Relaxed crystal structures

CoH2F4(HF2) (P-1), relaxed in r2SCAN+U:
{"group": "P-1", "cell": {"a": 5.648, "b": 5.807, "c": 9.091, "alpha": 72.88, "beta": 72.47, "gamma": 61.32}, "sites": [["Co", "1a", 0, 0, 0], ["Co", "1h", 0.5, 0.5, 0.5], ["H", "2i", 0.218, 0.2824, 0.7705], ["H", "2i", 0.2323, 0.7843, 0.7249], ["H", "2i", 0.2632, 0.735, 0.2443], ["F", "2i", 0.097, 0.3032, 0.8781], ["F", "2i", 0.2029, 0.7797, 0.621], ["F", "2i", 0.2622, 0.5844, 0.3564], ["F", "2i", 0.2623, 0.8886, 0.1323], ["F", "2i", 0.2656, 0.7884, 0.8612], ["F", "2i", 0.3759, 0.2568, 0.63]]}
